Relaxed structures: P63/mmc MnAs(10-11) on P63/mmc Li3P(0001)

4 cells of MnAs(10-11) on 6 of Li3P(0001), with [1-210] along [1-100]; the film is strained by −2.1% and −3.2% in the plane and +2.9% along its normal. The learned potential PET-MAD placed the film on the substrate, for up to three pairs of terminations. DFT then relaxed up to 6 Å on each side of the interface, with the rest of the substrate held and the rest of the film rigid, and the same atoms of each slab alone.

The interface (40 As, 108 Li, 40 Mn and 36 P atoms), relaxed in r2SCAN+rVV10:
224
Lattice="0 7.3111 0 -12.6631 0 0 0 0 50.4" pbc="T T F"
Li -10.551 1.22 7.589
Li -6.33 1.22 7.589
Li -2.109 1.22 7.589
Li -12.662 4.876 7.589
Li -8.441 4.876 7.589
Li -4.22 4.876 7.589
P -8.443 2.437 8.724
P -4.222 2.437 8.724
P -0.001 2.437 8.724
P -10.553 6.093 8.724
P -6.332 6.093 8.724
P -2.111 6.093 8.724
Li -8.442 0 8.837
Li -4.221 0 8.837
Li 0 0 8.837
Li -10.553 3.655 8.837
Li -6.332 3.655 8.837
Li -2.111 3.655 8.837
Li -10.554 1.218 10.013
Li -6.333 1.218 10.013
Li -2.112 1.218 10.013
Li -8.444 4.874 10.013
Li -4.223 4.874 10.013
Li -0.002 4.874 10.013
Li -8.444 2.437 11.249
Li -4.223 2.437 11.249
Li -0.002 2.437 11.249
Li -10.555 6.093 11.249
Li -6.334 6.093 11.249
Li -2.113 6.093 11.249
Li -8.442 0 12.487
Li -4.221 0 12.487
Li 0 0 12.487
P -10.553 1.219 12.487
P -6.332 1.219 12.487
P -2.11 1.219 12.487
Li -10.553 3.656 12.487
Li -6.332 3.656 12.487
Li -2.11 3.656 12.487
P -8.442 4.874 12.487
P -4.221 4.874 12.487
P 0 4.874 12.487
Li -8.442 2.437 13.738
Li -4.221 2.437 13.738
Li 0 2.437 13.738
Li -10.553 6.093 13.738
Li -6.332 6.093 13.738
Li -2.11 6.093 13.738
Li -10.553 1.219 15.003
Li -6.332 1.219 15.003
Li -2.11 1.219 15.003
Li -8.442 4.874 15.003
Li -4.221 4.874 15.003
Li 0 4.874 15.003
Li -8.442 0 16.254
Li -4.221 0 16.254
Li 0 0 16.254
P -8.442 2.437 16.254
P -4.221 2.437 16.254
P 0 2.437 16.254
Li -10.553 3.656 16.254
Li -6.332 3.656 16.254
Li -2.11 3.656 16.254
P -10.553 6.093 16.254
P -6.332 6.093 16.254
P -2.11 6.093 16.254
Li -10.553 1.219 17.505
Li -6.332 1.219 17.505
Li -2.11 1.219 17.505
Li -8.442 4.874 17.505
Li -4.221 4.874 17.505
Li 0 4.874 17.505
Li -8.442 2.437 18.769
Li -4.221 2.437 18.769
Li 0 2.437 18.769
Li -10.553 6.093 18.769
Li -6.332 6.093 18.769
Li -2.11 6.093 18.769
Li -8.442 0 20.021
Li -4.221 0 20.021
Li 0 0 20.021
P -10.553 1.219 20.021
P -6.332 1.219 20.021
P -2.11 1.219 20.021
Li -10.553 3.656 20.021
Li -6.332 3.656 20.021
Li -2.11 3.656 20.021
P -8.442 4.874 20.021
P -4.221 4.874 20.021
P 0 4.874 20.021
Li -8.442 2.437 21.272
Li -4.221 2.437 21.272
Li 0 2.437 21.272
Li -10.553 6.093 21.272
Li -6.332 6.093 21.272
Li -2.11 6.093 21.272
Li -10.553 1.219 22.536
Li -6.332 1.219 22.536
Li -2.11 1.219 22.536
Li -8.442 4.874 22.536
Li -4.221 4.874 22.536
Li 0 4.874 22.536
Li -12.645 0.009 23.739
Li -6.333 3.625 23.712
Li -2.131 3.655 23.736
Li -8.433 7.275 23.705
P -8.444 2.43 23.824
P -4.229 2.417 23.788
P -0.018 2.459 23.772
Li -10.536 3.661 23.821
P -10.546 6.07 23.756
P -6.319 6.081 23.845
P -2.1 6.111 23.789
Li -4.234 0.002 23.865
Li -10.48 1.107 24.885
Li -4.24 4.78 24.941
Li -2.016 1.202 25.032
Li -0.142 4.901 24.975
Li -6.584 1.175 25.141
Li -8.208 4.849 25.142
Li -12.171 2.649 26.212
Li -10.817 6.021 26.241
Li -4.015 2.323 26.289
Li -2.354 6.082 26.349
Li -8.831 2.525 26.695
Li -5.939 6.185 26.685
Li -6.125 3.405 27.044
Li -0.282 0.025 27.135
Li -8.698 7.063 27.134
P -10.772 1.001 27.205
Li -1.833 3.495 27.153
P -3.992 4.602 27.311
P -12.557 4.847 27.503
P -2.384 1.095 27.649
P -6.939 1.195 27.763
P -7.817 4.855 27.772
Li -4.857 1.055 28.836
Li -11.544 2.779 28.772
Li -3.117 6.34 28.866
Li -11.391 6.71 28.995
Li -9.419 1.217 29.148
Li -3.261 3.061 29.069
Li -9.735 4.732 29.081
Li -5.483 4.832 29.113
Mn -7.479 3.001 29.493
Mn -7.425 6.673 29.512
Mn -1.092 1.163 29.711
Mn -0.818 4.791 29.735
As -5.106 6.644 30.844
As -11.46 1.173 30.937
As -5.145 2.959 30.857
As -11.352 4.814 31.035
As -1.728 3.002 31.342
As -1.726 6.61 31.325
Mn -3.426 1.146 31.358
As -8.008 1.167 31.367
Mn -9.698 2.965 31.367
As -8.048 4.82 31.374
Mn -3.434 4.807 31.352
Mn -9.69 6.674 31.375
Mn -5.828 1.158 32.582
Mn -12.177 2.97 32.648
Mn -5.845 4.805 32.588
Mn -12.177 6.657 32.642
As -3.618 1.155 33.848
As -9.937 2.983 33.841
As -3.63 4.81 33.842
As -9.941 6.642 33.841
Mn -8.207 1.156 34.004
Mn -1.888 2.989 34.012
Mn -8.201 4.812 34.026
Mn -1.889 6.63 33.999
As -0.173 1.155 34.306
As -6.478 2.979 34.285
As -0.158 4.811 34.297
As -6.476 6.643 34.282
Mn -10.579 1.156 35.443
Mn -4.247 2.983 35.443
Mn -10.579 4.811 35.443
Mn -4.247 6.639 35.443
As -8.351 1.156 36.649
As -2.019 2.983 36.649
As -8.351 4.811 36.649
As -2.019 6.639 36.649
Mn -0.307 1.156 36.891
Mn -6.639 2.983 36.891
Mn -0.307 4.811 36.891
Mn -6.639 6.639 36.891
As -4.927 1.156 37.132
As -11.258 2.983 37.132
As -4.927 4.811 37.132
As -11.258 6.639 37.132
Mn -2.699 1.156 38.338
Mn -9.03 2.983 38.338
Mn -2.699 4.811 38.338
Mn -9.03 6.639 38.338
As -0.47 1.156 39.544
As -6.802 2.983 39.544
As -0.47 4.811 39.544
As -6.802 6.639 39.544
Mn -5.09 1.156 39.786
Mn -11.422 2.983 39.786
Mn -5.09 4.811 39.786
Mn -11.422 6.639 39.786
As -9.71 1.156 40.027
As -3.378 2.983 40.027
As -9.71 4.811 40.027
As -3.378 6.639 40.027
Mn -7.481 1.156 41.233
Mn -1.15 2.983 41.233
Mn -7.481 4.811 41.233
Mn -1.15 6.639 41.233
As -5.253 1.156 42.44
As -11.585 2.983 42.44
As -5.253 4.811 42.44
As -11.585 6.639 42.44
Mn -9.873 1.156 42.681
Mn -3.541 2.983 42.681
Mn -9.873 4.811 42.681
Mn -3.541 6.639 42.681
As -1.829 1.156 42.922
As -8.161 2.983 42.922
As -1.829 4.811 42.922
As -8.161 6.639 42.922

The strained slab of P63/mmc MnAs(10-11) alone (40 As and 40 Mn atoms), relaxed in r2SCAN+rVV10:
80
Lattice="0 7.3111 0 -12.6631 0 0 0 0 26.88" pbc="T T F"
Mn -0.957 1.159 7.217
Mn -7.289 2.986 7.217
Mn -0.957 4.814 7.217
Mn -7.289 6.642 7.217
As -11.353 1.158 7.985
As -5.021 2.986 7.985
As -11.353 4.814 7.985
As -5.021 6.642 7.985
Mn -3.446 1.158 8.464
Mn -9.778 2.986 8.464
Mn -3.446 4.814 8.464
Mn -9.778 6.642 8.464
As -8.121 1.158 8.613
As -1.79 2.986 8.613
As -8.121 4.814 8.613
As -1.79 6.642 8.613
Mn -5.825 1.158 9.709
Mn -12.157 2.986 9.709
Mn -5.825 4.814 9.709
Mn -12.157 6.642 9.709
As -3.602 1.158 10.991
As -9.934 2.986 10.991
As -3.602 4.814 10.991
As -9.934 6.642 10.991
Mn -8.175 1.158 11.217
Mn -1.844 2.986 11.217
Mn -8.175 4.814 11.217
Mn -1.843 6.642 11.217
As -0.113 1.158 11.411
As -6.445 2.986 11.411
As -0.113 4.814 11.411
As -6.445 6.642 11.411
Mn -10.566 1.158 12.596
Mn -4.234 2.986 12.596
Mn -10.566 4.814 12.596
Mn -4.234 6.642 12.596
As -8.338 1.158 13.802
As -2.006 2.986 13.802
As -8.338 4.814 13.802
As -2.006 6.642 13.802
Mn -0.294 1.158 14.043
Mn -6.626 2.986 14.043
Mn -0.294 4.814 14.043
Mn -6.626 6.642 14.043
As -4.914 1.158 14.284
As -11.245 2.986 14.284
As -4.914 4.814 14.284
As -11.245 6.642 14.284
Mn -2.686 1.158 15.491
Mn -9.017 2.986 15.491
Mn -2.686 4.814 15.491
Mn -9.017 6.642 15.491
As -0.457 1.158 16.697
As -6.789 2.986 16.697
As -0.457 4.814 16.697
As -6.789 6.642 16.697
Mn -5.077 1.158 16.938
Mn -11.409 2.986 16.938
Mn -5.077 4.814 16.938
Mn -11.409 6.642 16.938
As -9.697 1.158 17.18
As -3.365 2.986 17.18
As -9.697 4.814 17.18
As -3.365 6.642 17.18
Mn -7.468 1.158 18.386
Mn -1.137 2.986 18.386
Mn -7.468 4.814 18.386
Mn -1.137 6.642 18.386
As -5.24 1.158 19.592
As -11.572 2.986 19.592
As -5.24 4.814 19.592
As -11.572 6.642 19.592
Mn -9.86 1.158 19.833
Mn -3.528 2.986 19.833
Mn -9.86 4.814 19.833
Mn -3.528 6.642 19.833
As -1.816 1.158 20.075
As -8.148 2.986 20.075
As -1.816 4.814 20.075
As -8.148 6.642 20.075

The interface (40 As, 108 Li, 40 Mn and 36 P atoms), relaxed in r2SCAN+rVV10:
224
Lattice="0 7.3111 0 -12.6631 0 0 0 0 50.4" pbc="T T F"
Li -10.551 1.22 7.112
Li -6.33 1.22 7.112
Li -2.109 1.22 7.112
Li -12.662 4.876 7.112
Li -8.441 4.876 7.112
Li -4.22 4.876 7.112
P -8.443 2.437 8.247
P -4.222 2.437 8.247
P -0.001 2.437 8.247
P -10.553 6.093 8.247
P -6.332 6.093 8.247
P -2.111 6.093 8.247
Li -8.442 0 8.36
Li -4.221 0 8.36
Li 0 0 8.36
Li -10.553 3.655 8.36
Li -6.332 3.655 8.36
Li -2.111 3.655 8.36
Li -10.554 1.218 9.536
Li -6.333 1.218 9.536
Li -2.112 1.218 9.536
Li -8.444 4.874 9.536
Li -4.223 4.874 9.536
Li -0.002 4.874 9.536
Li -8.444 2.437 10.772
Li -4.223 2.437 10.772
Li -0.002 2.437 10.772
Li -10.555 6.093 10.772
Li -6.334 6.093 10.772
Li -2.113 6.093 10.772
Li -8.442 0 12.01
Li -4.221 0 12.01
Li 0 0 12.01
P -10.553 1.219 12.01
P -6.332 1.219 12.01
P -2.11 1.219 12.01
Li -10.553 3.656 12.01
Li -6.332 3.656 12.01
Li -2.11 3.656 12.01
P -8.442 4.874 12.01
P -4.221 4.874 12.01
P 0 4.874 12.01
Li -8.442 2.437 13.261
Li -4.221 2.437 13.261
Li 0 2.437 13.261
Li -10.553 6.093 13.261
Li -6.332 6.093 13.261
Li -2.11 6.093 13.261
Li -10.553 1.219 14.525
Li -6.332 1.219 14.525
Li -2.11 1.219 14.525
Li -8.442 4.874 14.525
Li -4.221 4.874 14.525
Li 0 4.874 14.525
Li -8.442 0 15.777
Li -4.221 0 15.777
Li 0 0 15.777
P -8.442 2.437 15.777
P -4.221 2.437 15.777
P 0 2.437 15.777
Li -10.553 3.656 15.777
Li -6.332 3.656 15.777
Li -2.11 3.656 15.777
P -10.553 6.093 15.777
P -6.332 6.093 15.777
P -2.11 6.093 15.777
Li -10.553 1.219 17.028
Li -6.332 1.219 17.028
Li -2.11 1.219 17.028
Li -8.442 4.874 17.028
Li -4.221 4.874 17.028
Li 0 4.874 17.028
Li -8.442 2.437 18.292
Li -4.221 2.437 18.292
Li 0 2.437 18.292
Li -10.553 6.093 18.292
Li -6.332 6.093 18.292
Li -2.11 6.093 18.292
Li -8.442 0 19.544
Li -4.221 0 19.544
Li 0 0 19.544
P -10.553 1.219 19.544
P -6.332 1.219 19.544
P -2.11 1.219 19.544
Li -10.553 3.656 19.544
Li -6.332 3.656 19.544
Li -2.11 3.656 19.544
P -8.442 4.874 19.544
P -4.221 4.874 19.544
P 0 4.874 19.544
Li -8.442 2.437 20.795
Li -4.221 2.437 20.795
Li 0 2.437 20.795
Li -10.553 6.093 20.795
Li -6.332 6.093 20.795
Li -2.11 6.093 20.795
Li -10.553 1.219 22.059
Li -6.332 1.219 22.059
Li -2.11 1.219 22.059
Li -8.442 4.874 22.059
Li -4.221 4.874 22.059
Li 0 4.874 22.059
P -8.447 2.427 23.288
P -4.232 2.42 23.316
P -0.002 2.456 23.335
Li -6.338 3.633 23.312
Li -10.542 3.661 23.27
P -10.565 6.087 23.335
P -6.348 6.084 23.328
P -2.113 6.086 23.287
Li -8.444 7.302 23.341
Li -4.24 7.299 23.267
Li -0.012 0.005 23.385
Li -2.129 3.655 23.375
Li -10.556 1.287 24.511
Li -8.406 4.808 24.527
Li -4.33 4.914 24.506
Li -6.307 1.181 24.571
Li -2.211 1.187 24.561
Li -12.597 4.829 24.623
Li -2.187 5.951 25.73
Li -0.117 2.248 25.844
Li -8.37 2.354 25.837
Li -10.2 6.314 25.828
Li -4.385 2.61 25.895
Li -6.412 6.113 26.085
Li -10.644 3.632 26.825
Li -4.23 0.094 26.879
P -4.199 4.897 26.936
P -10.535 1.177 26.989
P -8.565 4.857 27.02
P -1.975 1.021 27.052
P -6.338 1.361 27.114
Li -12.544 7.101 27.164
Li -6.401 3.822 27.41
Li -2.268 3.422 27.465
P -0.123 4.652 27.462
Li -8.318 7.289 27.606
Li -2.171 6.062 28.02
Li -12.469 2.196 28.248
Li -8.779 2.502 28.254
Li -10.467 5.826 28.523
Li -4.61 2.351 28.69
Li -4.772 5.93 29.022
Mn -0.651 4.369 29.909
As -2.446 2.488 30.171
As -8.775 4.217 30.232
As -8.85 0.543 30.255
As -2.531 6.104 30.4
Mn -0.783 0.626 30.586
Mn -7.094 2.351 30.593
As -5.455 0.555 30.741
As -5.471 4.182 30.749
Mn -7.101 6.05 30.672
As -11.833 2.475 30.779
As -11.841 6.127 30.83
Mn -9.597 2.388 31.836
Mn -9.599 6.047 31.846
Mn -3.24 0.674 31.864
Mn -3.179 4.228 31.857
As -0.993 4.249 33.046
As -1.044 0.596 33.147
As -7.399 2.407 33.13
As -7.402 6.07 33.162
Mn -5.645 0.585 33.313
Mn -11.982 2.412 33.305
Mn -5.655 4.243 33.293
Mn -11.972 6.076 33.337
As -3.907 2.438 33.549
As -10.227 4.228 33.539
As -3.898 6.076 33.544
As -10.237 0.581 33.552
Mn -8.014 0.586 34.77
Mn -1.672 2.453 34.754
Mn -8.014 4.238 34.772
Mn -1.677 6.038 34.752
As -5.767 0.586 35.901
As -12.099 2.413 35.901
As -5.767 4.241 35.901
As -12.099 6.069 35.901
Mn -10.387 0.586 36.143
Mn -4.055 2.413 36.143
Mn -10.387 4.241 36.143
Mn -4.055 6.069 36.143
As -2.343 0.586 36.384
As -8.675 2.413 36.384
As -2.343 4.241 36.384
As -8.675 6.069 36.384
Mn -0.115 0.586 37.59
Mn -6.446 2.413 37.59
Mn -0.115 4.241 37.59
Mn -6.446 6.069 37.59
As -10.55 0.586 38.797
As -4.218 2.413 38.797
As -10.55 4.241 38.797
As -4.218 6.069 38.797
Mn -2.506 0.586 39.038
Mn -8.838 2.413 39.038
Mn -2.506 4.241 39.038
Mn -8.838 6.069 39.038
As -7.126 0.586 39.279
As -0.794 2.413 39.279
As -7.126 4.241 39.279
As -0.794 6.069 39.279
Mn -4.898 0.586 40.485
Mn -11.229 2.413 40.485
Mn -4.898 4.241 40.485
Mn -11.229 6.069 40.485
As -2.67 0.586 41.692
As -9.001 2.413 41.692
As -2.67 4.241 41.692
As -9.001 6.069 41.692
Mn -7.289 0.586 41.933
Mn -0.958 2.413 41.933
Mn -7.289 4.241 41.933
Mn -0.958 6.069 41.933
As -11.909 0.586 42.174
As -5.577 2.413 42.174
As -11.909 4.241 42.174
As -5.577 6.069 42.174
Mn -9.681 0.586 43.38
Mn -3.349 2.413 43.38
Mn -9.681 4.241 43.38
Mn -3.349 6.069 43.38

The strained slab of P63/mmc MnAs(10-11) alone (40 As and 40 Mn atoms), relaxed in r2SCAN+rVV10:
80
Lattice="0 7.3111 0 -12.6631 0 0 0 0 26.88" pbc="T T F"
As -8.912 0.523 6.926
As -2.581 2.351 6.926
As -8.913 4.179 6.926
As -2.581 6.007 6.927
Mn -0.836 0.523 7.3
Mn -7.167 2.351 7.3
Mn -0.836 4.179 7.301
Mn -7.167 6.007 7.301
As -5.531 0.523 7.384
As -11.863 2.351 7.384
As -5.531 4.179 7.384
As -11.863 6.007 7.384
Mn -3.326 0.524 8.517
Mn -9.658 2.35 8.517
Mn -3.326 4.178 8.516
Mn -9.658 6.007 8.516
As -1.14 0.522 9.802
As -7.472 2.35 9.802
As -1.141 4.178 9.802
As -7.473 6.006 9.802
Mn -5.738 0.522 9.948
Mn -12.07 2.351 9.948
Mn -5.738 4.179 9.948
Mn -12.07 6.005 9.947
As -10.319 0.523 10.206
As -3.988 2.351 10.207
As -10.319 4.178 10.206
As -3.987 6.006 10.206
Mn -8.103 0.522 11.441
Mn -1.772 2.349 11.441
Mn -8.103 4.177 11.442
Mn -1.771 6.005 11.442
As -5.864 0.52 12.596
As -12.196 2.348 12.596
As -5.864 4.176 12.596
As -12.196 6.004 12.596
Mn -10.484 0.52 12.837
Mn -4.152 2.348 12.837
Mn -10.484 4.176 12.837
Mn -4.152 6.004 12.837
As -2.44 0.52 13.078
As -8.772 2.348 13.078
As -2.44 4.176 13.078
As -8.772 6.004 13.078
Mn -0.212 0.52 14.284
Mn -6.544 2.348 14.284
Mn -0.212 4.176 14.284
Mn -6.544 6.004 14.284
As -10.647 0.52 15.491
As -4.315 2.348 15.491
As -10.647 4.176 15.491
As -4.315 6.004 15.491
Mn -2.603 0.52 15.732
Mn -8.935 2.348 15.732
Mn -2.603 4.176 15.732
Mn -8.935 6.004 15.732
As -7.223 0.52 15.973
As -0.891 2.348 15.973
As -7.223 4.176 15.973
As -0.891 6.004 15.973
Mn -4.995 0.52 17.18
Mn -11.326 2.348 17.18
Mn -4.995 4.176 17.18
Mn -11.326 6.004 17.18
As -2.767 0.52 18.386
As -9.098 2.348 18.386
As -2.767 4.176 18.386
As -9.098 6.004 18.386
Mn -7.386 0.52 18.627
Mn -1.055 2.348 18.627
Mn -7.386 4.176 18.627
Mn -1.055 6.004 18.627
As -12.006 0.52 18.868
As -5.674 2.348 18.868
As -12.006 4.176 18.868
As -5.674 6.004 18.868
Mn -9.778 0.52 20.075
Mn -3.446 2.348 20.075
Mn -9.778 4.176 20.075
Mn -3.446 6.004 20.075
